Relaxed crystal structures

C2HN3 (Cmc21), relaxed in r2SCAN:
{"group": "Cmc2_1", "cell": {"a": 7.628, "b": 4.489, "c": 4.035}, "sites": [["C", "8b", 0.171, 0.1595, 0], ["H", "4a", 0, 0.3869, 0.2993], ["N", "4a", 0, 0.2814, 0.0748], ["N", "8b", 0.1983, 0.1355, 0.6423]]}

Lu2(CN2)3 (R32), relaxed in r2SCAN:
{"group": "R32", "cell": {"a": 6.223, "c": 14.922}, "sites": [["Lu", "6c", 0, 0, 0.327], ["C", "9e", 0.2866, 0, 0.5], ["N", "18f", 0.4226, -0.0059, 0.0915]]}

HCN (Imm2), relaxed in r2SCAN:
{"group": "Imm2", "cell": {"a": 4.079, "b": 4.718, "c": 4.292}, "sites": [["H", "2a", 0, 0, 0.747], ["C", "2a", 0, 0, -0.0008], ["N", "2a", 0, 0, 0.2668]]}

MgCN2 (R3m), relaxed in r2SCAN:
{"group": "R3m", "cell": {"a": 3.452, "c": 15.39}, "sites": [["Mg", "3a", 0, 0, 0], ["N", "3a", 0, 0, 0.1279], ["C", "3a", 0, 0, 0.2044], ["N", "3a", 0, 0, 0.2877]]}

CH2N2 (P21), relaxed in r2SCAN:
{"group": "P2_1", "cell": {"a": 3.675, "b": 4.209, "c": 5.849, "beta": 100.56}, "sites": [["C", "2a", 0.9577, 0, 0.0872], ["N", "2a", 0.9587, 0.3224, 0.0853], ["N", "2a", 0.8731, 0.875, 0.2833], ["H", "2a", 0.8293, 0.636, 0.2794], ["H", "2a", 0.7673, 1.0219, 0.3902]]}

BeCN2 (Pc), relaxed in r2SCAN:
{"group": "Pc", "cell": {"a": 3.734, "b": 5.23, "c": 4.316, "beta": 118.32}, "sites": [["Be", "2a", 0.161, 0.3758, 0.592], ["C", "2a", 0.1594, 0.1153, 0.0774], ["N", "2a", 0.1606, 0.1049, 0.4038], ["N", "2a", 1.1574, 0.3421, 0.9508]]}

C2HN3 (Cc), relaxed in r2SCAN:
{"group": "Cc", "cell": {"a": 4.348, "b": 7.727, "c": 4.204, "beta": 108.13}, "sites": [["C", "4a", 0.0188, 0.417, 0.0063], ["C", "4a", 0, 0.7456, 0], ["N", "4a", 0.4209, 0.0802, 0.1385], ["N", "4a", 0.3619, 0.3933, 0.1042], ["N", "4a", 0.3666, 0.7724, 0.1316], ["H", "4a", 0.4758, 0.4233, 0.3479]]}

C2HN3 (Cmc21), relaxed in PBEsol:
{"group": "Cmc2_1", "cell": {"a": 7.62, "b": 4.474, "c": 4.027}, "sites": [["C", "8b", 0.1707, 0.1605, 0], ["H", "4a", 0, 0.3965, 0.302], ["N", "4a", 0, 0.2841, 0.0748], ["N", "8b", 0.198, 0.1352, 0.6417]]}

CH2N2 (Fdd2), relaxed in r2SCAN:
{"group": "Fdd2", "cell": {"a": 6.037, "b": 5.773, "c": 6.321}, "sites": [["C", "8a", 0, 0, 0], ["N", "16b", 0.1972, 0.0384, 0.1308], ["H", "16b", 0.3325, 0.9727, 0.0565]]}

CH2N2 (Fdd2), relaxed in PBEsol:
{"group": "Fdd2", "cell": {"a": 6.029, "b": 5.7, "c": 6.311}, "sites": [["C", "8a", 0, 0, 0], ["N", "16b", 0.1978, 0.0362, 0.1309], ["H", "16b", 0.3343, 0.9624, 0.0574]]}
